Relaxed surfaces of Sc3Ni7B2 (P63/mmc)

Miller indices refer to the conventional cell with roughly a = 4.9 Å, c = 13.7 Å. A slab's termination, or an adsorbate's site, needn't be the most stable one. Unless it was free, the lattice is the bulk crystal's, which may come from another functional.

A (10-10) slab with C added as an adsorbate (8 B, 1 C, 28 Ni and 12 Sc atoms), relaxed in RPBE with the first 24 atoms held:
49
Lattice="4.975 0 0 0 14.0608 0 0 0 22.0808" pbc="T T F"
Ni 2.488 9.077 6.107
Ni 2.488 12.015 6.107
Sc 0 7.348 6.222
Sc 0 13.744 6.222
Sc 0 10.546 6.291
B 0 3.515 6.52
Ni 1.221 2.119 7.073
Ni 3.754 2.119 7.073
Ni 1.221 4.912 7.073
Ni 3.754 4.912 7.073
B 2.488 10.546 7.407
Ni 2.488 0.02 7.602
Ni 2.488 7.01 7.602
B 2.488 3.515 7.749
Ni 1.24 9.072 8.232
Ni 3.735 9.072 8.232
Ni 1.24 12.019 8.232
Ni 3.735 12.019 8.232
B 0 10.546 8.961
Sc 0 0.471 9.07
Sc 0 6.559 9.07
Ni 2.488 2.052 9.179
Ni 2.488 4.978 9.179
Sc 0 3.515 9.258
Sc 2.488 10.522 10.331
Ni 0 9.061 10.362
Ni 0 12.054 10.39
Sc 2.488 13.567 10.517
B 2.488 3.505 10.617
Sc 2.488 7.462 10.59
Ni 1.235 4.969 11.332
Ni 3.74 4.969 11.332
Ni 1.248 2.035 11.36
Ni 3.727 2.035 11.36
B 0 10.554 11.738
Ni 0 7.037 11.94
Ni 0 14.021 12.001
B 0 3.502 12.191
Ni 1.239 9.146 12.466
Ni 3.736 9.146 12.466
Ni 1.288 11.897 12.503
Ni 3.687 11.897 12.503
Sc 2.488 3.59 13.275
Sc 2.488 0.319 13.363
Ni 0 2.036 13.483
Ni 0 5.015 13.454
B 2.488 10.558 13.458
Sc 2.488 7.029 13.687
C 2.488 9.16 13.983

A (10-10) slab with C added as an adsorbate (8 B, 1 C, 28 Ni and 12 Sc atoms), relaxed in RPBE with the first 24 atoms held:
49
Lattice="4.975 0 0 0 14.0608 0 0 0 22.0808" pbc="T T F"
Ni 2.488 9.077 6.107
Ni 2.488 12.015 6.107
Sc 0 7.348 6.222
Sc 0 13.744 6.222
Sc 0 10.546 6.291
B 0 3.515 6.52
Ni 1.221 2.119 7.073
Ni 3.754 2.119 7.073
Ni 1.221 4.912 7.073
Ni 3.754 4.912 7.073
B 2.488 10.546 7.407
Ni 2.488 0.02 7.602
Ni 2.488 7.01 7.602
B 2.488 3.515 7.749
Ni 1.24 9.072 8.232
Ni 3.735 9.072 8.232
Ni 1.24 12.019 8.232
Ni 3.735 12.019 8.232
B 0 10.546 8.961
Sc 0 0.471 9.07
Sc 0 6.559 9.07
Ni 2.488 2.052 9.179
Ni 2.488 4.978 9.179
Sc 0 3.515 9.258
Sc 2.488 10.546 10.321
Ni 0 9.111 10.391
Ni 0 11.98 10.391
Sc 2.488 7.495 10.498
Sc 2.488 13.596 10.498
B 2.488 3.515 10.65
Ni 1.239 2.045 11.363
Ni 3.736 2.045 11.363
Ni 1.239 4.986 11.363
Ni 3.736 4.986 11.363
B 0 10.546 11.826
Ni 0 7.106 11.884
Ni 0 13.985 11.884
B 0 3.515 12.304
Ni 1.27 9.152 12.497
Ni 3.705 9.152 12.497
Ni 1.27 11.939 12.497
Ni 3.705 11.939 12.497
B 2.488 10.546 13.057
Sc 2.488 3.515 13.349
Sc 2.488 0.263 13.359
Sc 2.488 6.767 13.359
Ni 0 1.775 13.479
Ni 0 5.256 13.479
C 0 3.515 13.982

A (10-10) slab with C added as an adsorbate (8 B, 1 C, 28 Ni and 12 Sc atoms), relaxed in RPBE with the first 24 atoms held:
49
Lattice="4.975 0 0 0 14.0608 0 0 0 22.0808" pbc="T T F"
Ni 2.488 9.077 6.107
Ni 2.488 12.015 6.107
Sc 0 7.348 6.222
Sc 0 13.744 6.222
Sc 0 10.546 6.291
B 0 3.515 6.52
Ni 1.221 2.119 7.073
Ni 3.754 2.119 7.073
Ni 1.221 4.912 7.073
Ni 3.754 4.912 7.073
B 2.488 10.546 7.407
Ni 2.488 0.02 7.602
Ni 2.488 7.01 7.602
B 2.488 3.515 7.749
Ni 1.24 9.072 8.232
Ni 3.735 9.072 8.232
Ni 1.24 12.019 8.232
Ni 3.735 12.019 8.232
B 0 10.546 8.961
Sc 0 0.471 9.07
Sc 0 6.559 9.07
Ni 2.488 2.052 9.179
Ni 2.488 4.978 9.179
Sc 0 3.515 9.258
Sc 2.488 10.545 10.343
Ni 0 9.162 10.436
Ni 0 11.986 10.431
Sc 2.488 7.484 10.537
Sc 2.488 13.594 10.53
B 2.488 3.52 10.618
Ni 1.236 4.955 11.346
Ni 3.739 4.955 11.346
Ni 1.235 2.102 11.394
Ni 3.74 2.102 11.394
Ni 0 7.058 11.665
B 0 10.503 11.904
Ni 0 14.057 11.988
B 0 3.665 12.409
Ni 1.273 11.932 12.536
Ni 3.702 11.932 12.536
Ni 1.213 9.02 12.721
Ni 3.762 9.02 12.721
B 2.488 10.482 13.027
Sc 2.488 3.577 13.283
Sc 2.488 0.335 13.367
Ni 0 2.039 13.507
Ni 0 5.498 13.475
C 0 7.483 13.479
Sc 2.488 6.874 13.617

A (10-10) slab with C added as an adsorbate (8 B, 1 C, 28 Ni and 12 Sc atoms), relaxed in RPBE with the first 24 atoms held:
49
Lattice="4.975 0 0 0 14.0608 0 0 0 22.0808" pbc="T T F"
Ni 2.488 9.077 6.107
Ni 2.488 12.015 6.107
Sc 0 7.348 6.222
Sc 0 13.744 6.222
Sc 0 10.546 6.291
B 0 3.515 6.52
Ni 1.221 2.119 7.073
Ni 3.754 2.119 7.073
Ni 1.221 4.912 7.073
Ni 3.754 4.912 7.073
B 2.488 10.546 7.407
Ni 2.488 0.02 7.602
Ni 2.488 7.01 7.602
B 2.488 3.515 7.749
Ni 1.24 9.072 8.232
Ni 3.735 9.072 8.232
Ni 1.24 12.019 8.232
Ni 3.735 12.019 8.232
B 0 10.546 8.961
Sc 0 0.471 9.07
Sc 0 6.559 9.07
Ni 2.488 2.052 9.179
Ni 2.488 4.978 9.179
Sc 0 3.515 9.258
Sc 2.484 10.582 10.331
Ni 4.965 9.056 10.391
Ni 4.958 11.996 10.434
Sc 2.481 7.505 10.521
B 2.466 3.523 10.6
Sc 2.486 13.701 10.877
Ni 1.234 2.04 11.302
Ni 3.757 2.121 11.255
Ni 3.743 4.935 11.366
Ni 1.271 4.978 11.373
B 4.926 10.481 11.831
Ni 4.968 7.005 11.977
Ni 4.887 13.967 12.1
B 0.057 3.525 12.187
Ni 1.227 9.102 12.511
Ni 3.675 9.073 12.503
Ni 1.229 11.837 12.562
Ni 3.703 11.824 12.598
C 3.461 0.988 12.809
B 2.46 10.453 13.119
Sc 2.488 3.285 13.321
Sc 2.518 6.586 13.332
Ni 4.908 2.041 13.483
Ni 0.011 4.917 13.518
Sc 1.874 0.035 13.857

A (10-10) slab (8 B, 28 Ni and 12 Sc atoms), relaxed in RPBE with the first 24 atoms held:
48
Lattice="4.975 0 0 0 14.0608 0 0 0 22.0808" pbc="T T F"
Ni 2.488 9.077 6.107
Ni 2.488 12.015 6.107
Sc 0 7.348 6.222
Sc 0 13.744 6.222
Sc 0 10.546 6.291
B 0 3.515 6.52
Ni 1.221 2.119 7.073
Ni 3.754 2.119 7.073
Ni 1.221 4.912 7.073
Ni 3.754 4.912 7.073
B 2.488 10.546 7.407
Ni 2.488 0.02 7.602
Ni 2.488 7.01 7.602
B 2.488 3.515 7.749
Ni 1.24 9.072 8.232
Ni 3.735 9.072 8.232
Ni 1.24 12.019 8.232
Ni 3.735 12.019 8.232
B 0 10.546 8.961
Sc 0 0.471 9.07
Sc 0 6.559 9.07
Ni 2.488 2.052 9.179
Ni 2.488 4.978 9.179
Sc 0 3.515 9.258
Sc 2.488 10.545 10.329
Ni 0 9.088 10.403
Ni 0 12.003 10.403
Sc 2.488 7.502 10.509
Sc 2.488 13.59 10.51
B 2.488 3.515 10.621
Ni 1.247 2.042 11.348
Ni 3.728 2.042 11.348
Ni 1.247 4.987 11.348
Ni 3.728 4.987 11.348
B 0 10.545 11.844
Ni 0 7.05 11.967
Ni 0 14.04 11.969
B 0 3.515 12.174
Ni 1.268 9.145 12.507
Ni 3.707 9.145 12.507
Ni 1.268 11.946 12.508
Ni 3.707 11.946 12.508
B 2.488 10.545 13.055
Sc 2.488 3.515 13.292
Sc 2.488 0.318 13.356
Sc 2.488 6.709 13.355
Ni 0 2.044 13.472
Ni 0 4.986 13.473
